Relaxed structures from a DFT study of Mg on Si's site at the 30° Shockley partial in Si (Fd-3m)

They can include metastable forms and reference structures, such as a clean host or a free molecule. Learned potentials proposed many of the starting structures, and made any amorphous part.

The defect in the dipole's cell (MgSi575), relaxed in r2SCAN:
576
Lattice="20.5541 -18.8822 0.9265 19.5229 18.8822 -0.7957 0 0 15.3992" pbc="T T T"
Si 11.993 9.032 -0.317
Si 27.568 9.825 -0.266
Si 25.396 6.657 -0.157
Si 25.367 9.009 -0.177
Si 14.232 9.813 -0.201
Si 14.257 12.182 -0.181
Si 16.548 3.533 -0.081
Si 23.224 3.525 -0.056
Si 16.5 5.89 -0.148
Si 23.18 5.877 -0.116
Si 18.726 6.667 -0.118
Si 18.707 9.024 -0.135
Si 20.932 9.804 -0.13
Si 20.939 12.161 -0.104
Si 23.159 12.945 -0.13
Si 16.5 12.954 -0.115
Si 23.193 15.302 -0.065
Si 21.015 2.739 -0.039
Si 16.558 15.314 -0.043
Si 18.801 16.106 -0.018
Si 12.378 -0.411 0.14
Si 18.909 -0.398 0.084
Si 14.549 0.39 0.069
Si 21.113 0.385 0.066
Si 12.421 -2.778 0.264
Si 25.759 -2.745 0.258
Si 28.088 -6.66 0.404
Si 10.289 -6.035 0.433
Si 10.283 -3.727 0.435
Si 30.325 -3.438 0.448
Si 30.322 -5.831 0.506
Si 8.049 -6.726 0.556
Si 5.877 -2.776 0.671
Si 32.594 -2.703 0.825
Si 5.951 -0.394 0.848
Si 3.787 0.407 0.939
Si 39.549 -0.408 1.065
Si 37.358 0.398 1.116
Si 4.066 2.762 1.16
Si 6.333 3.529 1.242
Si 32.805 -0.355 1.286
Si 6.379 5.894 1.318
Si 31.045 2.855 1.423
Si 33.203 3.607 1.357
Si 33.163 5.949 1.454
Si 8.627 6.648 1.518
Si 28.716 6.698 1.603
Si 28.694 9.046 1.625
Si 10.876 9.843 1.58
Si 9.184 -0.626 1.717
Si 10.949 2.694 1.68
Si 13.136 5.881 1.682
Si 15.357 9.033 1.738
Si 13.172 3.517 1.764
Si 26.575 3.514 1.845
Si 19.844 5.879 1.815
Si 26.521 5.869 1.759
Si 15.367 6.67 1.761
Si 22.063 6.66 1.807
Si 22.04 9.013 1.791
Si 17.59 9.81 1.786
Si 24.257 9.793 1.754
Si 24.255 12.143 1.777
Si 17.606 12.17 1.813
Si 19.836 12.952 1.83
Si 24.471 0.383 1.948
Si 17.677 2.744 1.867
Si 24.361 2.741 1.864
Si 19.895 3.525 1.875
Si 19.886 15.309 1.9
Si 22.112 16.104 1.883
Si 15.594 -0.399 2.042
Si 22.266 -0.403 1.98
Si 28.822 -0.355 1.965
Si 11.244 0.367 2.037
Si 17.799 0.392 2.007
Si 17.966 -16.115 2.086
Si 20.193 -15.32 2.074
Si 20.244 -12.963 2.145
Si 20.176 -3.536 2.113
Si 15.724 -2.753 2.128
Si 22.392 -2.757 2.121
Si 22.474 -12.179 2.164
Si 15.842 -12.149 2.187
Si 15.834 -9.8 2.22
Si 22.49 -9.82 2.195
Si 18.048 -9.022 2.186
Si 24.722 -9.04 2.243
Si 18.019 -6.67 2.176
Si 24.71 -6.678 2.223
Si 13.572 -5.905 2.239
Si 20.235 -5.89 2.168
Si 13.526 -3.552 2.19
Si 26.903 -3.522 2.225
Si 30.873 0.685 2.248
Si 11.393 -9.069 2.341
Si 26.943 -5.887 2.302
Si 9.169 -2.887 2.327
Si 29.13 -2.688 2.307
Si 29.202 -9.851 2.403
Si 11.377 -6.729 2.366
Si 31.448 -6.656 2.464
Si 6.943 -5.961 2.501
Si 6.961 -3.621 2.546
Si 33.696 -5.898 2.659
Si 33.74 -3.531 2.732
Si 7.255 0.364 2.697
Si 36.01 -2.771 2.815
Si 2.716 -0.408 2.858
Si 0.525 0.398 2.909
Si 36.283 -0.417 3.034
Si 34.116 0.384 3.128
Si 7.478 2.705 3.15
Si 34.191 2.761 3.284
Si 32.088 6.755 3.402
Si 9.748 3.433 3.536
Mg 29.877 3.602 3.543
Si 9.754 5.825 3.477
Si 29.865 6.16 3.534
Si 11.993 9.033 3.533
Si 11.988 6.651 3.579
Si 27.587 9.796 3.582
Si 14.316 2.736 3.73
Si 16.494 5.885 3.702
Si 23.185 5.876 3.729
Si 18.721 6.665 3.731
Si 25.399 6.664 3.678
Si 18.706 9.022 3.713
Si 25.371 9.015 3.668
Si 14.23 9.818 3.65
Si 20.931 9.805 3.718
Si 14.25 12.189 3.673
Si 20.945 12.162 3.743
Si 23.168 12.947 3.717
Si 16.494 12.957 3.741
Si 21.027 2.741 3.807
Si 27.554 2.661 3.811
Si 16.541 3.526 3.77
Si 23.238 3.521 3.787
Si 16.545 15.317 3.816
Si 23.215 15.305 3.779
Si 18.786 16.106 3.838
Si 25.47 -0.461 3.923
Si 18.955 -0.393 3.922
Si 27.62 0.335 3.859
Si 14.436 0.386 3.95
Si 21.159 0.388 3.904
Si 21.279 -16.116 3.991
Si 16.878 -15.314 4.037
Si 23.521 -15.323 4.018
Si 19.058 -2.746 4.029
Si 12.224 -0.43 4.046
Si 16.919 -12.958 4.101
Si 23.579 -12.963 4.092
Si 19.139 -12.176 4.079
Si 19.145 -9.82 4.11
Si 21.367 -9.042 4.116
Si 21.341 -6.689 4.103
Si 16.912 -5.882 4.103
Si 23.564 -5.919 4.133
Si 23.503 -3.57 4.069
Si 16.851 -3.532 4.052
Si 12.414 -2.776 4.122
Si 25.717 -2.79 4.114
Si 25.82 -12.188 4.16
Si 12.542 -9.8 4.235
Si 25.845 -9.821 4.183
Si 14.74 -9.005 4.157
Si 14.704 -6.662 4.152
Si 28.084 -9.04 4.3
Si 28.091 -6.66 4.254
Si 10.246 -5.921 4.29
Si 10.225 -3.559 4.298
Si 30.339 -3.451 4.29
Si 8.048 -6.735 4.406
Si 30.328 -5.84 4.351
Si 5.918 -2.794 4.512
Si 6.131 -0.432 4.635
Si 32.621 -2.732 4.653
Si 3.924 0.39 4.743
Si 30.891 0.632 4.739
Si 32.959 -0.396 5.017
Si 39.49 -0.407 4.953
Si 37.296 0.398 5.017
Si 4.085 2.754 4.999
Si 6.348 3.518 5.075
Si 33.121 3.638 5.219
Si 6.388 5.887 5.159
Si 33.147 5.971 5.322
Si 8.633 6.647 5.363
Si 10.875 9.845 5.431
Si 10.922 2.68 5.545
Si 13.127 5.87 5.535
Si 28.707 6.698 5.498
Si 28.691 9.046 5.504
Si 13.157 3.502 5.617
Si 26.504 5.875 5.595
Si 15.361 6.663 5.61
Si 15.355 9.027 5.585
Si 22.038 9.012 5.638
Si 17.589 9.805 5.634
Si 24.255 9.791 5.601
Si 24.25 12.14 5.63
Si 28.948 -0.369 5.697
Si 17.681 2.745 5.712
Si 24.302 2.735 5.747
Si 31.049 2.725 5.689
Si 19.897 3.526 5.721
Si 26.489 3.52 5.678
Si 19.845 5.88 5.662
Si 22.063 6.659 5.651
Si 17.61 12.165 5.659
Si 19.841 12.951 5.676
Si 19.894 15.308 5.742
Si 22.122 16.105 5.723
Si 15.629 -0.4 5.848
Si 17.825 0.392 5.827
Si 24.428 0.379 5.844
Si 17.956 -16.115 5.945
Si 20.185 -15.319 5.928
Si 22.235 -0.41 5.865
Si 20.239 -12.962 5.998
Si 15.838 -12.151 6.045
Si 22.469 -12.176 6.018
Si 22.488 -9.817 6.046
Si 18.044 -9.025 6.042
Si 18.014 -6.673 6.033
Si 20.23 -5.894 6.023
Si 13.532 -3.556 6.04
Si 20.169 -3.54 5.969
Si 15.729 -2.754 5.97
Si 22.384 -2.762 5.976
Si 11.088 0.348 5.987
Si 15.829 -9.802 6.076
Si 24.722 -9.037 6.096
Si 24.712 -6.675 6.074
Si 13.577 -5.909 6.083
Si 26.911 -3.52 6.071
Si 29.149 -2.695 6.14
Si 11.393 -9.075 6.167
Si 11.38 -6.736 6.17
Si 26.948 -5.885 6.151
Si 29.203 -9.852 6.252
Si 31.444 -6.654 6.318
Si 9.143 -2.877 6.303
Si 6.937 -5.964 6.351
Si 6.943 -3.626 6.422
Si 33.689 -5.892 6.518
Si 33.728 -3.522 6.6
Si 7.091 0.392 6.649
Si 35.991 -2.76 6.675
Si 2.777 -0.407 6.654
Si 0.584 0.397 6.717
Si 36.142 -0.394 6.926
Si 9.141 -0.624 6.959
Si 33.93 0.431 7.026
Si 7.451 2.723 7.019
Si 34.154 2.794 7.142
Si 9.747 5.831 7.331
Si 32.032 6.721 7.271
Si 9.734 3.442 7.392
Si 29.831 5.916 7.394
Si 11.985 6.651 7.43
Si 11.993 9.032 7.382
Si 27.567 9.822 7.432
Si 29.812 3.559 7.46
Si 25.389 6.661 7.524
Si 25.364 9.012 7.517
Si 14.233 9.814 7.497
Si 14.257 12.182 7.518
Si 27.833 0.408 7.648
Si 14.329 2.737 7.576
Si 27.629 2.751 7.586
Si 16.548 3.533 7.618
Si 16.499 5.89 7.551
Si 23.173 5.877 7.58
Si 18.726 6.667 7.58
Si 18.707 9.024 7.563
Si 20.932 9.804 7.567
Si 20.939 12.161 7.595
Si 23.159 12.945 7.568
Si 16.5 12.955 7.583
Si 23.194 15.302 7.633
Si 25.622 -0.403 7.743
Si 20.995 2.737 7.67
Si 23.195 3.524 7.654
Si 16.558 15.314 7.655
Si 18.801 16.106 7.681
Si 21.292 -16.117 7.832
Si 12.378 -0.411 7.84
Si 18.907 -0.401 7.786
Si 14.549 0.39 7.769
Si 21.109 0.383 7.77
Si 16.867 -15.312 7.888
Si 23.532 -15.325 7.858
Si 23.585 -12.966 7.936
Si 19.139 -12.172 7.932
Si 16.837 -3.538 7.906
Si 23.528 -3.54 7.918
Si 19.044 -2.753 7.882
Si 16.918 -12.956 7.958
Si 25.827 -12.195 8.004
Si 19.15 -9.815 7.962
Si 25.847 -9.826 8.031
Si 14.71 -9.032 8.011
Si 21.373 -9.033 7.968
Si 14.682 -6.683 8.007
Si 21.355 -6.676 7.953
Si 16.892 -5.892 7.956
Si 23.58 -5.897 7.983
Si 12.421 -2.779 7.964
Si 25.753 -2.751 7.959
Si 12.496 -9.816 8.092
Si 28.085 -9.042 8.15
Si 28.088 -6.662 8.106
Si 10.288 -6.037 8.132
Si 10.283 -3.728 8.134
Si 30.325 -3.442 8.148
Si 30.322 -5.834 8.206
Si 8.048 -6.728 8.252
Si 5.877 -2.776 8.368
Si 32.596 -2.709 8.525
Si 5.952 -0.395 8.546
Si 3.788 0.407 8.638
Si 39.549 -0.408 8.762
Si 37.357 0.398 8.811
Si 4.071 2.761 8.856
Si 6.337 3.528 8.94
Si 32.815 -0.365 8.973
Si 6.38 5.893 9.017
Si 33.109 3.613 9.114
Si 33.138 5.951 9.174
Si 8.629 6.648 9.218
Si 28.695 6.726 9.311
Si 28.686 9.062 9.331
Si 10.877 9.843 9.279
Si 9.185 -0.626 9.414
Si 10.949 2.694 9.38
Si 30.902 2.882 9.391
Si 13.136 5.881 9.381
Si 26.503 5.893 9.444
Si 15.357 9.033 9.437
Si 13.172 3.518 9.463
Si 26.535 3.54 9.516
Si 19.842 5.88 9.515
Si 15.367 6.67 9.46
Si 22.061 6.662 9.505
Si 22.038 9.015 9.49
Si 17.59 9.81 9.485
Si 24.255 9.794 9.452
Si 24.254 12.144 9.475
Si 17.606 12.17 9.512
Si 19.837 12.951 9.529
Si 17.669 2.744 9.571
Si 24.337 2.742 9.569
Si 19.883 3.526 9.582
Si 19.887 15.309 9.599
Si 22.113 16.103 9.582
Si 15.592 -0.4 9.744
Si 22.267 -0.403 9.685
Si 28.823 -0.379 9.653
Si 11.244 0.367 9.736
Si 17.797 0.391 9.708
Si 24.471 0.388 9.651
Si 17.967 -16.116 9.785
Si 20.194 -15.32 9.769
Si 20.246 -12.963 9.845
Si 20.176 -3.536 9.815
Si 15.723 -2.754 9.829
Si 22.393 -2.755 9.822
Si 15.827 -12.155 9.897
Si 22.475 -12.179 9.864
Si 15.825 -9.806 9.925
Si 22.49 -9.82 9.895
Si 18.041 -9.025 9.889
Si 24.722 -9.041 9.944
Si 18.016 -6.673 9.878
Si 24.709 -6.679 9.924
Si 13.57 -5.905 9.94
Si 20.233 -5.891 9.87
Si 13.525 -3.552 9.891
Si 26.9 -3.528 9.924
Si 11.387 -9.063 10.045
Si 26.94 -5.891 10.003
Si 9.169 -2.886 10.025
Si 29.124 -2.705 10.006
Si 30.884 0.614 9.964
Si 29.203 -9.852 10.103
Si 11.375 -6.726 10.069
Si 31.45 -6.656 10.164
Si 6.941 -5.957 10.197
Si 6.96 -3.619 10.244
Si 33.698 -5.9 10.359
Si 33.743 -3.534 10.433
Si 7.255 0.363 10.396
Si 36.012 -2.771 10.514
Si 2.717 -0.41 10.556
Si 0.527 0.397 10.606
Si 36.288 -0.416 10.732
Si 34.123 0.388 10.822
Si 7.478 2.704 10.849
Si 34.204 2.769 10.986
Si 32.031 6.721 11.117
Si 9.748 3.433 11.236
Si 29.781 3.733 11.246
Si 9.754 5.825 11.177
Si 29.788 6.038 11.243
Si 11.993 9.033 11.233
Si 11.988 6.651 11.279
Si 27.579 9.815 11.283
Si 14.312 2.737 11.431
Si 27.649 2.771 11.438
Si 16.494 5.886 11.403
Si 23.182 5.88 11.429
Si 18.722 6.666 11.432
Si 25.394 6.671 11.379
Si 18.706 9.023 11.413
Si 25.368 9.021 11.368
Si 14.231 9.818 11.35
Si 20.932 9.805 11.419
Si 14.251 12.188 11.374
Si 20.945 12.163 11.443
Si 23.169 12.946 11.417
Si 16.495 12.956 11.44
Si 21.021 2.741 11.511
Si 16.536 3.528 11.473
Si 23.229 3.527 11.492
Si 16.547 15.315 11.515
Si 23.215 15.304 11.479
Si 18.788 16.105 11.538
Si 18.953 -0.396 11.623
Si 25.522 -0.398 11.623
Si 14.435 0.387 11.65
Si 21.157 0.388 11.606
Si 27.695 0.403 11.552
Si 21.29 -16.118 11.681
Si 16.889 -15.311 11.731
Si 23.528 -15.323 11.713
Si 19.055 -2.749 11.729
Si 12.223 -0.429 11.746
Si 16.925 -12.956 11.802
Si 23.582 -12.963 11.791
Si 19.144 -12.171 11.778
Si 19.15 -9.814 11.81
Si 21.373 -9.033 11.816
Si 21.352 -6.676 11.803
Si 16.903 -5.891 11.804
Si 23.577 -5.898 11.833
Si 16.847 -3.539 11.752
Si 23.524 -3.542 11.769
Si 12.413 -2.774 11.822
Si 25.744 -2.746 11.812
Si 25.823 -12.188 11.859
Si 12.511 -9.831 11.939
Si 25.847 -9.82 11.882
Si 14.716 -9.027 11.859
Si 14.694 -6.678 11.853
Si 28.087 -9.039 12
Si 28.093 -6.659 11.954
Si 10.244 -5.915 11.99
Si 10.223 -3.554 11.998
Si 30.344 -3.45 11.991
Si 8.044 -6.723 12.106
Si 30.331 -5.838 12.051
Si 5.917 -2.794 12.212
Si 6.131 -0.432 12.335
Si 32.628 -2.727 12.355
Si 3.923 0.389 12.442
Si 30.932 0.612 12.417
Si 32.987 -0.396 12.724
Si 39.493 -0.409 12.652
Si 37.301 0.397 12.715
Si 4.085 2.753 12.698
Si 6.348 3.518 12.775
Si 33.141 3.616 12.931
Si 6.388 5.887 12.858
Si 30.936 2.871 13.037
Si 33.149 5.952 13.012
Si 8.633 6.646 13.063
Si 10.875 9.845 13.131
Si 10.92 2.68 13.246
Si 13.127 5.871 13.235
Si 28.696 6.734 13.204
Si 28.687 9.067 13.202
Si 13.155 3.503 13.319
Si 26.504 5.897 13.303
Si 15.361 6.663 13.311
Si 15.355 9.027 13.286
Si 22.038 9.013 13.34
Si 17.59 9.806 13.334
Si 24.256 9.79 13.306
Si 24.25 12.14 13.332
Si 28.988 -0.355 13.403
Si 17.68 2.746 13.413
Si 24.342 2.745 13.426
Si 19.896 3.527 13.423
Si 26.541 3.545 13.367
Si 19.847 5.881 13.363
Si 22.066 6.661 13.355
Si 17.61 12.165 13.359
Si 19.841 12.95 13.376
Si 19.894 15.308 13.442
Si 22.123 16.104 13.423
Si 15.628 -0.4 13.547
Si 17.823 0.393 13.527
Si 24.442 0.391 13.544
Si 17.986 -16.118 13.625
Si 20.206 -15.318 13.617
Si 22.246 -0.402 13.562
Si 20.247 -12.96 13.694
Si 15.835 -12.152 13.74
Si 22.474 -12.173 13.715
Si 22.492 -9.813 13.744
Si 18.043 -9.023 13.739
Si 18.016 -6.671 13.731
Si 20.232 -5.89 13.722
Si 13.532 -3.555 13.739
Si 20.175 -3.536 13.667
Si 15.729 -2.753 13.669
Si 22.391 -2.754 13.675
Si 11.087 0.348 13.687
Si 15.828 -9.804 13.773
Si 24.725 -9.033 13.794
Si 24.717 -6.67 13.772
Si 13.576 -5.907 13.782
Si 26.951 -5.878 13.848
Si 26.918 -3.51 13.769
Si 29.153 -2.688 13.838
Si 11.39 -9.066 13.869
Si 11.38 -6.73 13.869
Si 29.203 -9.853 13.951
Si 31.445 -6.653 14.019
Si 9.142 -2.875 14.004
Si 6.935 -5.96 14.054
Si 6.942 -3.623 14.124
Si 33.69 -5.892 14.219
Si 33.729 -3.522 14.301
Si 7.089 0.392 14.35
Si 35.994 -2.763 14.374
Si 2.777 -0.408 14.354
Si 0.584 0.397 14.418
Si 36.153 -0.399 14.629
Si 9.14 -0.623 14.66
Si 33.947 0.427 14.74
Si 7.448 2.723 14.72
Si 34.229 2.785 14.807
Si 29.847 3.549 15.011
Si 9.746 5.83 15.031
Si 32.039 6.716 14.959
Si 9.731 3.442 15.093
Si 29.839 5.907 15.069
Si 11.984 6.651 15.13
Si 27.85 0.421 15.344
Si 14.329 2.738 15.276
Si 27.666 2.764 15.286
Si 25.636 -0.395 15.441
Si 21.292 -16.117 15.533
Si 16.912 -15.313 15.562
Si 23.532 -15.325 15.558
Si 16.928 -12.956 15.647
Si 23.585 -12.966 15.635
Si 19.146 -12.17 15.627
Si 16.839 -3.537 15.603
Si 23.533 -3.535 15.616
Si 19.046 -2.751 15.579
Si 25.827 -12.194 15.703
Si 19.154 -9.813 15.658
Si 25.848 -9.825 15.729
Si 14.712 -9.03 15.708
Si 21.377 -9.03 15.665
Si 14.684 -6.681 15.704
Si 21.358 -6.673 15.651
Si 16.894 -5.89 15.654
Si 23.584 -5.893 15.681
Si 12.5 -9.82 15.787
Si 28.085 -9.041 15.848
